Relaxed structures from a DFT study of an adlayer of CHC on Si-terminated Mo3Si(110)

They can include metastable forms and reference structures, such as a clean host or a free molecule. Learned potentials proposed many of the starting structures, and made any amorphous part.

A slab (C22H11Mo48Si24), relaxed in rev-vdW-DF2 with the first 32 atoms held:
105
Lattice="11.9807 0 0 -3.9936 11.2955 0 0 0 25" pbc="T T F"
Si 5.99 0 6
Si 9.984 1.412 6
Si 1.997 2.824 6
Si 5.99 4.236 6
Si -1.997 5.648 6
Si 1.997 7.06 6
Si 5.99 8.472 6
Si -1.997 9.884 6
Mo 0.499 0.706 6.865
Mo 3.494 0.706 6.865
Mo -0.499 3.53 6.865
Mo 8.486 3.53 6.865
Mo 4.493 6.354 6.865
Mo 7.488 6.354 6.865
Mo 0.499 9.178 6.865
Mo 3.494 9.178 6.865
Mo 7.987 0.706 7.729
Mo 5.99 2.118 7.729
Mo 3.994 3.53 7.729
Mo 1.997 4.942 7.729
Mo 0 6.354 7.729
Mo -1.997 7.766 7.729
Mo 7.987 9.178 7.729
Mo 5.99 10.589 7.729
Mo 1.498 2.118 8.594
Mo 10.483 2.118 8.594
Mo 6.489 4.942 8.594
Mo 9.485 4.942 8.594
Mo 2.496 7.766 8.594
Mo 5.491 7.766 8.594
Mo -1.498 10.589 8.594
Mo 1.498 10.589 8.594
Si 4.045 1.409 9.442
Si 7.938 2.8 9.401
Si 0.034 4.267 9.414
Si 3.961 5.657 9.415
Si 8.051 7.062 9.421
Si -0.025 8.446 9.422
Si 3.994 9.88 9.447
Si 7.955 11.294 9.434
Mo 9.421 0.667 10.341
Mo 2.55 3.55 10.324
Mo 6.525 0.735 10.415
Mo 5.483 3.503 10.389
Mo -1.448 6.378 10.423
Mo -2.522 9.194 10.386
Mo 6.553 9.222 10.365
Mo 1.499 6.322 10.47
Mo 2.001 0.694 10.984
Mo 9.926 3.531 10.966
Mo 6.036 6.33 10.953
Mo -0.013 2.106 11.13
Mo 1.967 9.174 11.076
Mo 7.968 4.911 11.155
Mo 4.042 7.787 11.174
Mo -0.017 10.593 11.179
Mo 0.326 4.575 12.035
Mo 3.664 5.149 12.024
Mo 4.45 2.024 12.115
Mo 7.533 2.211 12.111
Mo 8.451 7.652 12.074
Mo -0.487 7.948 12.092
Mo 4.578 10.372 12.204
Mo 7.46 10.825 12.171
Si 9.883 1.51 12.736
Si 2.145 2.86 12.783
C 1.873 5.923 12.779
Si 6.142 8.25 12.83
C 10.793 3.165 12.908
C 5.025 6.697 12.866
C 2.974 8.97 12.89
C 1.297 1.162 12.953
C 4.679 0.158 13.117
C 8.655 5.795 13.082
Si -2.011 10.017 13.072
Si 6.001 4.358 13.173
C 7.827 4.727 13.429
Si 1.678 7.638 13.356
C 2.015 4.688 13.526
Si -1.542 5.758 13.528
C -0.181 10.415 13.455
Si 6.467 0.155 13.578
C 5.862 2.595 13.62
C -2.145 8.236 13.57
C 6.209 9.854 13.616
C 0.968 0.101 13.814
C 4.874 5.649 13.832
C -0.843 4.103 13.93
C 5.87 11.173 13.881
H 8.274 3.913 14.037
C 3.276 9.863 13.965
H 0.194 9.639 14.148
C 6.809 1.786 14.292
C -1.214 7.412 14.25
H 2.031 4.749 14.622
H -0.317 3.813 14.849
H 4.418 5.776 14.822
H 0.68 0.197 14.869
H 9.613 0.254 14.886
H 3.772 9.531 14.885
H 7.487 2.117 15.086
H -0.603 7.709 15.105
C 1.8 7.62 15.2
C 1.886 7.498 16.41
H 1.961 7.407 17.476

A slab (C22H11Mo48Si24), relaxed in rev-vdW-DF2 with the first 32 atoms held:
105
Lattice="11.9807 0 0 -3.9936 11.2955 0 0 0 25" pbc="T T F"
Si 5.99 0 6
Si 9.984 1.412 6
Si 1.997 2.824 6
Si 5.99 4.236 6
Si -1.997 5.648 6
Si 1.997 7.06 6
Si 5.99 8.472 6
Si -1.997 9.884 6
Mo 0.499 0.706 6.865
Mo 3.494 0.706 6.865
Mo -0.499 3.53 6.865
Mo 8.486 3.53 6.865
Mo 4.493 6.354 6.865
Mo 7.488 6.354 6.865
Mo 0.499 9.178 6.865
Mo 3.494 9.178 6.865
Mo 7.987 0.706 7.729
Mo 5.99 2.118 7.729
Mo 3.994 3.53 7.729
Mo 1.997 4.942 7.729
Mo 0 6.354 7.729
Mo -1.997 7.766 7.729
Mo 7.987 9.178 7.729
Mo 5.99 10.589 7.729
Mo 1.498 2.118 8.594
Mo 10.483 2.118 8.594
Mo 6.489 4.942 8.594
Mo 9.485 4.942 8.594
Mo 2.496 7.766 8.594
Mo 5.491 7.766 8.594
Mo -1.498 10.589 8.594
Mo 1.498 10.589 8.594
Si 11.961 0.017 9.441
Si 4.049 1.416 9.433
Si 7.938 2.807 9.395
Si 0.011 4.222 9.435
Si 3.971 5.62 9.408
Si -0.031 8.467 9.426
Si 4.037 9.906 9.441
Si 8.048 7.051 9.457
Mo 6.55 9.189 10.342
Mo 6.558 0.716 10.412
Mo 9.482 0.653 10.4
Mo 5.481 3.504 10.395
Mo 2.534 3.558 10.374
Mo -1.459 6.379 10.437
Mo 1.445 6.355 10.352
Mo -2.524 9.158 10.401
Mo 2.035 0.672 10.971
Mo 9.906 3.52 11.021
Mo 5.982 6.32 10.97
Mo 2.024 9.238 11.034
Mo 3.932 7.741 11.099
Mo -0.012 10.577 11.147
Mo 0.019 2.137 11.247
Mo 7.974 4.949 11.205
Mo 4.492 1.98 12.096
Mo 7.608 2.188 12.074
Mo 0.532 4.734 12.084
Mo 3.512 5.139 12.129
Mo -0.427 7.884 12.094
Mo 7.539 10.749 12.118
Mo 8.426 7.764 12.19
Mo 4.613 10.312 12.237
Si 5.981 8.22 12.705
Si 2.184 2.74 12.828
C -1.016 3.361 12.791
C 1.225 1.107 12.91
Si 9.992 1.528 12.896
C 5.121 6.634 12.925
Si 1.883 7.136 12.881
C 2.761 8.814 12.989
C 4.784 0.118 13.063
Si 6.037 4.302 13.08
C 8.659 5.846 13.137
Si -1.907 10.071 13.135
C -0.075 10.382 13.423
Si 6.561 0.068 13.544
C 7.851 4.761 13.468
C 5.924 2.531 13.565
C 1.889 5.47 13.597
Si -1.524 5.826 13.563
C -2.02 8.299 13.594
C 6.016 10.017 13.592
C 0.987 0.074 13.837
C 4.938 5.575 13.837
C -0.77 4.202 13.901
C 7.163 9.244 13.85
C 2.457 4.259 13.985
H 0.342 9.55 14.024
C 3.181 9.693 14.004
H 8.28 3.958 14.098
C 6.863 1.723 14.244
C -1.127 7.444 14.281
C 10.105 1.468 14.73
H 0.59 0.228 14.848
H -0.229 3.873 14.796
H 7.702 9.148 14.795
H 2.98 4.064 14.931
H 4.602 5.703 14.872
H 3.637 9.367 14.947
H 7.564 2.049 15.018
H -0.432 7.745 15.073
C 10.15 1.449 15.949
H 10.186 1.425 17.02

A slab (C24H12Mo48Si24), relaxed in rev-vdW-DF2 with the first 32 atoms held:
108
Lattice="11.9807 0 0 -3.9936 11.2955 0 0 0 25" pbc="T T F"
Si 5.99 0 6
Si 9.984 1.412 6
Si 1.997 2.824 6
Si 5.99 4.236 6
Si -1.997 5.648 6
Si 1.997 7.06 6
Si 5.99 8.472 6
Si -1.997 9.884 6
Mo 0.499 0.706 6.865
Mo 3.494 0.706 6.865
Mo -0.499 3.53 6.865
Mo 8.486 3.53 6.865
Mo 4.493 6.354 6.865
Mo 7.488 6.354 6.865
Mo 0.499 9.178 6.865
Mo 3.494 9.178 6.865
Mo 7.987 0.706 7.729
Mo 5.99 2.118 7.729
Mo 3.994 3.53 7.729
Mo 1.997 4.942 7.729
Mo 0 6.354 7.729
Mo -1.997 7.766 7.729
Mo 7.987 9.178 7.729
Mo 5.99 10.589 7.729
Mo 1.498 2.118 8.594
Mo 10.483 2.118 8.594
Mo 6.489 4.942 8.594
Mo 9.485 4.942 8.594
Mo 2.496 7.766 8.594
Mo 5.491 7.766 8.594
Mo -1.498 10.589 8.594
Mo 1.498 10.589 8.594
Si 3.994 1.441 9.449
Si 8.005 2.752 9.448
Si -0.002 4.272 9.413
Si 4.006 5.619 9.419
Si 7.988 7.089 9.449
Si 0.018 8.399 9.448
Si 3.991 9.92 9.413
Si -3.982 11.267 9.419
Mo 6.476 0.746 10.431
Mo 9.469 0.656 10.391
Mo 5.517 3.477 10.389
Mo 2.517 3.589 10.356
Mo 1.482 6.303 10.391
Mo -1.511 6.394 10.431
Mo -2.47 9.125 10.389
Mo 6.511 9.237 10.356
Mo -0.05 2.099 10.994
Mo 8.007 4.908 10.984
Mo 3.943 7.747 10.993
Mo 0.02 10.556 10.984
Mo 1.992 0.712 11.155
Mo 9.995 3.559 11.152
Mo 5.986 6.359 11.155
Mo 2.007 9.207 11.152
Mo 0.435 4.847 12.069
Mo 3.716 4.998 12.135
Mo 4.428 10.495 12.069
Mo 7.709 10.646 12.135
Mo 4.24 2.056 12.162
Mo 7.629 2.205 12.21
Mo 8.234 7.704 12.162
Mo -0.358 7.853 12.21
Si 1.857 2.888 12.759
Si 5.851 8.536 12.759
C 3.407 0.082 12.856
C 0.612 1.472 12.929
Si 6.243 4.219 12.914
C 7.401 5.73 12.856
C 4.605 7.12 12.929
Si -1.745 9.867 12.914
C 9.552 2.542 13.053
Si 9.922 5.545 13.146
C 1.565 8.19 13.053
Si 1.934 11.193 13.145
C 10.24 3.701 13.412
C 2.253 9.349 13.412
Si 10.104 0.865 13.548
C 4.672 3.619 13.522
Si 2.116 6.513 13.548
C 8.665 9.267 13.522
C 7.578 0.557 13.592
C -0.409 6.205 13.592
C 4.363 0.571 13.812
C 8.357 6.218 13.812
C 3.335 3.543 13.864
C 7.329 9.191 13.864
C -0.095 0.811 13.957
H -0.807 3.574 13.995
C 3.899 6.458 13.957
H 3.187 9.222 13.995
C 7.311 3.074 14.191
C -0.677 8.722 14.191
C 0.682 5.646 14.275
C 4.676 11.293 14.274
H 4.116 0.867 14.839
H 8.11 6.515 14.839
H 0.395 0.412 14.856
H 2.964 3.721 14.887
H 4.388 6.06 14.856
H 6.957 9.368 14.887
H 0.614 4.891 15.068
H 4.607 10.54 15.068
C 7.406 3.347 15.39
C -0.582 8.994 15.391
H 7.479 3.602 16.429
H -0.511 9.249 16.429

A slab (C24H12Mo48Si24), relaxed in rev-vdW-DF2 with the first 32 atoms held:
108
Lattice="11.9807 0 0 -3.9936 11.2955 0 0 0 25" pbc="T T F"
Si 5.99 0 6
Si 9.984 1.412 6
Si 1.997 2.824 6
Si 5.99 4.236 6
Si -1.997 5.648 6
Si 1.997 7.06 6
Si 5.99 8.472 6
Si -1.997 9.884 6
Mo 0.499 0.706 6.865
Mo 3.494 0.706 6.865
Mo -0.499 3.53 6.865
Mo 8.486 3.53 6.865
Mo 4.493 6.354 6.865
Mo 7.488 6.354 6.865
Mo 0.499 9.178 6.865
Mo 3.494 9.178 6.865
Mo 7.987 0.706 7.729
Mo 5.99 2.118 7.729
Mo 3.994 3.53 7.729
Mo 1.997 4.942 7.729
Mo 0 6.354 7.729
Mo -1.997 7.766 7.729
Mo 7.987 9.178 7.729
Mo 5.99 10.589 7.729
Mo 1.498 2.118 8.594
Mo 10.483 2.118 8.594
Mo 6.489 4.942 8.594
Mo 9.485 4.942 8.594
Mo 2.496 7.766 8.594
Mo 5.491 7.766 8.594
Mo -1.498 10.589 8.594
Mo 1.498 10.589 8.594
Si 3.994 1.441 9.45
Si 8.005 2.752 9.448
Si -0.003 4.272 9.413
Si 4.006 5.619 9.419
Si 7.988 7.089 9.449
Si 0.018 8.399 9.448
Si 3.991 9.92 9.414
Si -3.982 11.267 9.419
Mo 6.476 0.746 10.432
Mo 9.469 0.655 10.391
Mo 5.517 3.477 10.389
Mo 2.517 3.589 10.356
Mo 1.482 6.303 10.391
Mo -1.511 6.394 10.431
Mo -2.47 9.125 10.389
Mo 6.51 9.236 10.357
Mo -0.05 2.1 10.993
Mo 8.007 4.908 10.984
Mo 3.943 7.747 10.994
Mo 0.02 10.555 10.984
Mo 1.992 0.711 11.155
Mo 9.994 3.559 11.152
Mo 5.986 6.36 11.155
Mo 2.007 9.207 11.152
Mo 0.435 4.846 12.069
Mo 3.715 4.998 12.135
Mo 4.428 10.495 12.069
Mo 7.709 10.646 12.135
Mo 4.24 2.056 12.162
Mo 7.629 2.205 12.21
Mo 8.234 7.704 12.161
Mo -0.358 7.852 12.21
Si 1.857 2.888 12.758
Si 5.85 8.536 12.759
C 3.407 0.081 12.857
C 0.612 1.471 12.927
Si 6.243 4.219 12.914
C 7.401 5.73 12.856
C 4.606 7.119 12.929
Si -1.744 9.866 12.915
C 9.552 2.542 13.053
Si 9.922 5.545 13.146
C 1.565 8.189 13.053
Si 1.935 11.193 13.146
C 10.24 3.701 13.412
C 2.253 9.348 13.413
Si 10.104 0.865 13.549
C 4.672 3.618 13.522
Si 2.117 6.513 13.548
C 8.665 9.267 13.521
C 7.578 0.557 13.592
C -0.409 6.205 13.592
C 4.363 0.57 13.813
C 8.357 6.218 13.812
C 3.336 3.542 13.864
C 7.329 9.191 13.864
C -0.094 0.811 13.957
H -0.806 3.574 13.994
C 3.899 6.458 13.957
H 3.187 9.221 13.995
C 7.31 3.075 14.192
C -0.678 8.721 14.192
C 0.683 5.645 14.275
C 4.676 11.293 14.275
H 4.116 0.867 14.839
H 8.11 6.516 14.839
H 0.397 0.41 14.855
H 2.965 3.718 14.888
H 4.389 6.058 14.856
H 6.958 9.37 14.887
H 0.614 4.891 15.068
H 4.607 10.539 15.068
C 7.405 3.345 15.391
C -0.584 8.991 15.392
H 7.478 3.597 16.43
H -0.514 9.243 16.431

A slab (C24H12Mo48Si24), relaxed in rev-vdW-DF2 with the first 32 atoms held:
108
Lattice="11.9807 0 0 -3.9936 11.2955 0 0 0 25" pbc="T T F"
Si 5.99 0 6
Si 9.984 1.412 6
Si 1.997 2.824 6
Si 5.99 4.236 6
Si -1.997 5.648 6
Si 1.997 7.06 6
Si 5.99 8.472 6
Si -1.997 9.884 6
Mo 0.499 0.706 6.865
Mo 3.494 0.706 6.865
Mo -0.499 3.53 6.865
Mo 8.486 3.53 6.865
Mo 4.493 6.354 6.865
Mo 7.488 6.354 6.865
Mo 0.499 9.178 6.865
Mo 3.494 9.178 6.865
Mo 7.987 0.706 7.729
Mo 5.99 2.118 7.729
Mo 3.994 3.53 7.729
Mo 1.997 4.942 7.729
Mo 0 6.354 7.729
Mo -1.997 7.766 7.729
Mo 7.987 9.178 7.729
Mo 5.99 10.589 7.729
Mo 1.498 2.118 8.594
Mo 10.483 2.118 8.594
Mo 6.489 4.942 8.594
Mo 9.485 4.942 8.594
Mo 2.496 7.766 8.594
Mo 5.491 7.766 8.594
Mo -1.498 10.589 8.594
Mo 1.498 10.589 8.594
Si 3.994 1.441 9.449
Si 8.005 2.752 9.448
Si -0.002 4.272 9.413
Si 4.006 5.619 9.419
Si 7.988 7.089 9.449
Si 0.018 8.399 9.449
Si 3.991 9.92 9.413
Si -3.981 11.267 9.419
Mo 6.476 0.746 10.432
Mo 9.469 0.655 10.391
Mo 5.517 3.477 10.389
Mo 2.517 3.589 10.356
Mo 1.482 6.303 10.391
Mo -1.511 6.394 10.432
Mo -2.47 9.125 10.389
Mo 6.511 9.236 10.356
Mo -0.05 2.099 10.993
Mo 8.007 4.908 10.984
Mo 3.943 7.748 10.993
Mo 0.02 10.556 10.984
Mo 1.992 0.712 11.155
Mo 9.995 3.559 11.152
Mo 5.986 6.36 11.155
Mo 2.008 9.207 11.152
Mo 0.435 4.847 12.069
Mo 3.716 4.999 12.135
Mo 4.428 10.494 12.069
Mo 7.709 10.646 12.135
Mo 4.24 2.056 12.162
Mo 7.629 2.205 12.211
Mo 8.234 7.704 12.161
Mo -0.358 7.853 12.211
Si 1.857 2.888 12.759
Si 5.85 8.536 12.759
C 3.408 0.081 12.856
C 0.612 1.472 12.929
Si 6.243 4.219 12.914
C 7.401 5.73 12.856
C 4.606 7.119 12.928
Si -1.745 9.867 12.914
C 9.552 2.542 13.053
Si 9.922 5.544 13.146
C 1.565 8.19 13.053
Si 1.935 11.193 13.146
C 10.241 3.701 13.413
C 2.253 9.349 13.413
Si 10.104 0.865 13.548
C 4.673 3.619 13.522
Si 2.117 6.513 13.548
C 8.665 9.267 13.522
C 7.578 0.557 13.593
C -0.409 6.205 13.592
C 4.363 0.571 13.813
C 8.357 6.218 13.812
C 3.336 3.543 13.864
C 7.328 9.191 13.864
C -0.095 0.811 13.957
H -0.806 3.574 13.995
C 3.899 6.458 13.957
H 3.187 9.222 13.995
C 7.311 3.074 14.192
C -0.678 8.722 14.192
C 0.683 5.646 14.274
C 4.676 11.293 14.275
H 4.115 0.867 14.839
H 8.11 6.515 14.839
H 0.395 0.411 14.856
H 2.965 3.72 14.887
H 4.389 6.059 14.856
H 6.957 9.37 14.887
H 0.615 4.892 15.068
H 4.608 10.539 15.068
C 7.407 3.347 15.39
C -0.585 8.994 15.391
H 7.481 3.599 16.43
H -0.515 9.248 16.43

A slab (C32H16Mo48Si24), relaxed in rev-vdW-DF2 with the first 32 atoms held:
120
Lattice="11.9807 0 0 -3.9936 11.2955 0 0 0 25" pbc="T T F"
Si 5.99 0 6
Si 9.984 1.412 6
Si 1.997 2.824 6
Si 5.99 4.236 6
Si -1.997 5.648 6
Si 1.997 7.06 6
Si 5.99 8.472 6
Si -1.997 9.884 6
Mo 0.499 0.706 6.865
Mo 3.494 0.706 6.865
Mo -0.499 3.53 6.865
Mo 8.486 3.53 6.865
Mo 4.493 6.354 6.865
Mo 7.488 6.354 6.865
Mo 0.499 9.178 6.865
Mo 3.494 9.178 6.865
Mo 7.987 0.706 7.729
Mo 5.99 2.118 7.729
Mo 3.994 3.53 7.729
Mo 1.997 4.942 7.729
Mo 0 6.354 7.729
Mo -1.997 7.766 7.729
Mo 7.987 9.178 7.729
Mo 5.99 10.589 7.729
Mo 1.498 2.118 8.594
Mo 10.483 2.118 8.594
Mo 6.489 4.942 8.594
Mo 9.485 4.942 8.594
Mo 2.496 7.766 8.594
Mo 5.491 7.766 8.594
Mo -1.498 10.589 8.594
Mo 1.498 10.589 8.594
Si 3.987 1.464 9.384
Si 7.957 2.792 9.392
Si 7.996 7.12 9.418
Si 0.002 8.451 9.355
Si 3.975 9.88 9.433
Si -0.003 4.221 9.466
Si 3.988 5.614 9.496
Si 7.951 11.29 9.49
Mo 9.404 0.678 10.329
Mo 6.433 0.791 10.332
Mo 5.434 3.5 10.424
Mo 2.49 3.552 10.423
Mo -1.405 6.411 10.427
Mo 1.495 6.363 10.402
Mo -2.52 9.102 10.38
Mo 6.472 9.187 10.484
Mo 8.04 4.983 10.871
Mo -0.015 10.594 10.918
Mo 2.024 0.593 11.05
Mo 9.971 3.528 11.065
Mo 6.041 6.361 11.118
Mo 3.971 7.728 11.088
Mo 1.981 9.213 11.12
Mo 0.005 2.096 11.443
Mo -0.313 8.134 12.027
Mo 4.182 2.039 12.135
Mo 4.308 10.446 12.052
Mo 7.558 2.282 12.193
Mo 0.43 4.968 12.167
Mo 7.653 10.602 12.182
Mo 3.613 4.911 12.329
Mo 8.712 7.627 12.268
C 1.854 1.935 12.725
C -1.521 6.374 12.737
Si 9.733 1.222 12.856
C -0.775 3.447 12.945
Si 6.157 4.231 12.876
C 8.444 4.187 12.856
C 7.584 5.445 12.944
C 5.019 6.904 12.92
C 5.898 9.53 12.932
Si 6.011 0.351 12.97
C 1.057 0.8 12.968
Si 1.916 7.057 13.002
C -0.609 10.567 12.964
C 2.616 9.847 13.091
C 3.732 6.837 13.44
C 1.674 8.843 13.439
C 4.221 0.229 13.619
Si 10.066 4.747 13.581
C 5.909 10.808 13.631
C 11.001 2.252 13.666
C -1.487 7.494 13.678
C 8.444 9.363 13.716
C 1.952 4.65 13.759
H 7.774 6.139 13.779
C 4.13 3.155 13.892
H 0.902 0.467 14.004
Si 6.029 8.076 14.013
Si -1.721 9.445 13.954
C 1.199 5.774 14.136
H 0.875 9.139 14.135
C 7.159 1.653 14.166
Si 2.349 2.943 14.218
C 4.946 4.221 14.235
C 7.817 8.24 14.34
H 3.618 7.073 14.515
H -0.451 2.041 14.607
H 4.13 0.409 14.706
H -1.481 7.201 14.739
H 5.875 10.785 14.731
H 0.496 5.827 14.975
H 4.827 4.86 15.119
H 8.312 7.727 15.179
C 6.843 1.189 15.275
C 10.057 4.856 15.407
C 5.16 8.224 15.641
C -1.151 9.524 15.707
C 1.8 2.109 15.757
H 6.573 0.798 16.236
C 9.974 4.921 16.619
C 4.661 8.337 16.748
C 1.445 1.554 16.782
C -0.779 9.557 16.866
H 1.129 1.052 17.674
H 9.909 4.976 17.688
H 4.213 8.438 17.715
H -0.45 9.593 17.885

A slab (C32H16Mo48Si24), relaxed in rev-vdW-DF2 with the first 32 atoms held:
120
Lattice="11.9807 0 0 -3.9936 11.2955 0 0 0 25" pbc="T T F"
Si 5.99 0 6
Si 9.984 1.412 6
Si 1.997 2.824 6
Si 5.99 4.236 6
Si -1.997 5.648 6
Si 1.997 7.06 6
Si 5.99 8.472 6
Si -1.997 9.884 6
Mo 0.499 0.706 6.865
Mo 3.494 0.706 6.865
Mo -0.499 3.53 6.865
Mo 8.486 3.53 6.865
Mo 4.493 6.354 6.865
Mo 7.488 6.354 6.865
Mo 0.499 9.178 6.865
Mo 3.494 9.178 6.865
Mo 7.987 0.706 7.729
Mo 5.99 2.118 7.729
Mo 3.994 3.53 7.729
Mo 1.997 4.942 7.729
Mo 0 6.354 7.729
Mo -1.997 7.766 7.729
Mo 7.987 9.178 7.729
Mo 5.99 10.589 7.729
Mo 1.498 2.118 8.594
Mo 10.483 2.118 8.594
Mo 6.489 4.942 8.594
Mo 9.485 4.942 8.594
Mo 2.496 7.766 8.594
Mo 5.491 7.766 8.594
Mo -1.498 10.589 8.594
Mo 1.498 10.589 8.594
Si 3.987 1.464 9.384
Si 7.957 2.792 9.392
Si 7.996 7.12 9.417
Si 0.002 8.451 9.354
Si 3.975 9.88 9.434
Si -0.003 4.221 9.466
Si 3.988 5.614 9.496
Si 7.951 11.289 9.491
Mo 9.404 0.677 10.33
Mo 6.433 0.791 10.332
Mo 5.434 3.5 10.424
Mo 2.49 3.552 10.422
Mo -1.405 6.41 10.427
Mo 1.495 6.363 10.402
Mo -2.52 9.102 10.38
Mo 6.472 9.186 10.484
Mo 8.04 4.982 10.87
Mo -0.015 10.594 10.918
Mo 2.023 0.592 11.051
Mo 9.971 3.528 11.065
Mo 6.041 6.361 11.117
Mo 3.972 7.728 11.088
Mo 1.982 9.213 11.12
Mo 0.005 2.096 11.443
Mo -0.312 8.134 12.026
Mo 4.181 2.038 12.135
Mo 4.308 10.445 12.053
Mo 7.557 2.282 12.192
Mo 0.43 4.968 12.167
Mo 7.65 10.601 12.182
Mo 3.613 4.911 12.329
Mo 8.713 7.626 12.266
C 1.853 1.934 12.726
C -1.521 6.373 12.736
Si 9.732 1.22 12.857
C -0.775 3.446 12.946
Si 6.157 4.23 12.876
C 8.444 4.185 12.854
C 7.584 5.444 12.944
C 5.018 6.902 12.919
C 5.895 9.529 12.94
Si 6.011 0.351 12.969
C 1.055 0.798 12.969
Si 1.915 7.057 13.003
C -0.609 10.567 12.964
C 2.616 9.847 13.091
C 3.731 6.838 13.439
C 1.674 8.843 13.439
C 4.221 0.229 13.619
Si 10.065 4.747 13.58
C 5.907 10.808 13.635
C 11 2.251 13.667
C -1.487 7.493 13.677
C 8.444 9.361 13.715
C 1.952 4.649 13.759
H 7.775 6.136 13.78
C 4.13 3.155 13.891
H 0.9 0.465 14.005
Si 6.031 8.07 14.014
Si -1.721 9.445 13.952
C 1.198 5.774 14.136
H 0.874 9.139 14.135
C 7.157 1.653 14.166
Si 2.349 2.943 14.218
C 4.945 4.221 14.235
C 7.819 8.238 14.338
H 3.619 7.074 14.514
H -0.452 2.041 14.608
H 4.13 0.408 14.706
H -1.48 7.2 14.738
H 5.874 10.787 14.736
H 0.496 5.826 14.976
H 4.826 4.86 15.118
H 8.315 7.726 15.178
C 6.841 1.191 15.276
C 10.049 4.858 15.406
C 5.175 8.193 15.651
C -1.157 9.522 15.708
C 1.8 2.109 15.758
H 6.568 0.799 16.236
C 9.954 4.926 16.617
C 1.443 1.555 16.783
C 4.692 8.272 16.767
C -0.796 9.553 16.87
H 1.127 1.053 17.675
H 9.877 4.984 17.685
H 4.259 8.344 17.744
H -0.476 9.587 17.892

A slab (C34H17Mo48Si24), relaxed in rev-vdW-DF2 with the first 32 atoms held:
123
Lattice="11.9807 0 0 -3.9936 11.2955 0 0 0 25" pbc="T T F"
Si 5.99 0 6
Si 9.984 1.412 6
Si 1.997 2.824 6
Si 5.99 4.236 6
Si -1.997 5.648 6
Si 1.997 7.06 6
Si 5.99 8.472 6
Si -1.997 9.884 6
Mo 0.499 0.706 6.865
Mo 3.494 0.706 6.865
Mo -0.499 3.53 6.865
Mo 8.486 3.53 6.865
Mo 4.493 6.354 6.865
Mo 7.488 6.354 6.865
Mo 0.499 9.178 6.865
Mo 3.494 9.178 6.865
Mo 7.987 0.706 7.729
Mo 5.99 2.118 7.729
Mo 3.994 3.53 7.729
Mo 1.997 4.942 7.729
Mo 0 6.354 7.729
Mo -1.997 7.766 7.729
Mo 7.987 9.178 7.729
Mo 5.99 10.589 7.729
Mo 1.498 2.118 8.594
Mo 10.483 2.118 8.594
Mo 6.489 4.942 8.594
Mo 9.485 4.942 8.594
Mo 2.496 7.766 8.594
Mo 5.491 7.766 8.594
Mo -1.498 10.589 8.594
Mo 1.498 10.589 8.594
Si 3.986 1.451 9.405
Si 7.956 2.802 9.429
Si 0.024 4.24 9.408
Si 8.012 7.114 9.414
Si 0.001 8.452 9.373
Si 7.924 11.267 9.424
Si 3.978 5.582 9.484
Si 3.997 9.903 9.463
Mo 6.477 0.793 10.342
Mo -2.472 9.1 10.331
Mo 9.43 0.702 10.443
Mo 5.445 3.536 10.435
Mo -1.422 6.322 10.377
Mo 1.565 6.275 10.373
Mo 6.469 9.245 10.48
Mo 2.523 3.496 10.567
Mo 1.942 0.635 11.033
Mo -0.008 2.17 11.042
Mo 7.973 5.003 10.955
Mo 6.016 6.448 10.992
Mo 9.94 3.492 11.063
Mo 3.921 7.755 11.105
Mo 1.942 9.221 11.093
Mo -0.002 10.639 11.066
Mo -0.369 7.972 11.947
Mo 4.302 1.957 12.109
Mo 0.385 4.918 12.121
Mo 7.728 10.632 12.112
Mo 7.46 2.292 12.217
Mo 8.761 7.556 12.203
Mo 4.128 10.588 12.234
C 2.108 2.148 12.522
Mo 3.868 5.091 12.667
C 5.882 9.486 12.723
C 8.578 4.125 12.844
C -1.435 6.182 12.783
C -0.611 3.264 12.897
Si 6.117 4.395 12.905
C 5.068 6.88 12.864
Si -1.874 9.86 12.904
Si 10.006 1.224 13.032
Si 1.889 6.914 12.959
C 0.968 1.333 13.079
C 2.389 9.711 13.149
C 7.698 5.271 13.154
C 3.727 7.229 13.235
C 1.422 8.679 13.257
C 4.335 0.177 13.351
C 5.988 10.696 13.509
C -0.305 2.011 13.632
Si 10.214 4.513 13.615
C -1.557 7.357 13.561
C 8.468 9.363 13.582
H 1.318 0.626 13.847
C 7.608 0.731 13.758
C 5.774 2.748 13.823
C 4.427 3.198 13.779
C 2.043 4.597 13.807
H 7.97 6.029 13.904
Si 6.075 8.083 13.91
H 0.523 8.918 13.865
C -0.654 10.768 13.991
C 8.561 1.697 14.122
C 1.186 5.642 14.132
Si 2.697 2.947 14.197
H 3.609 7.722 14.215
C 7.879 8.255 14.236
Si 2.046 11.222 14.167
H 5.984 10.592 14.605
H -0.22 2.112 14.733
C 4.295 5.256 14.744
H -1.537 7.442 14.651
H 6.115 2.284 14.758
H 8.482 2.37 14.986
H 0.48 5.696 14.969
H 8.364 7.782 15.102
H -0.547 10.47 15.05
C 10.206 4.573 15.439
C 5.219 8.449 15.509
C 2.263 1.994 15.701
C 4.547 5.367 15.94
C 1.797 10.893 15.963
C 4.73 8.856 16.548
C 10.148 4.573 16.655
C 1.996 1.475 16.77
H 4.762 5.494 16.981
C 1.595 10.797 17.16
H 4.261 9.205 17.446
H 1.762 1.001 17.702
H 10.104 4.578 17.726
H 1.419 10.707 18.214
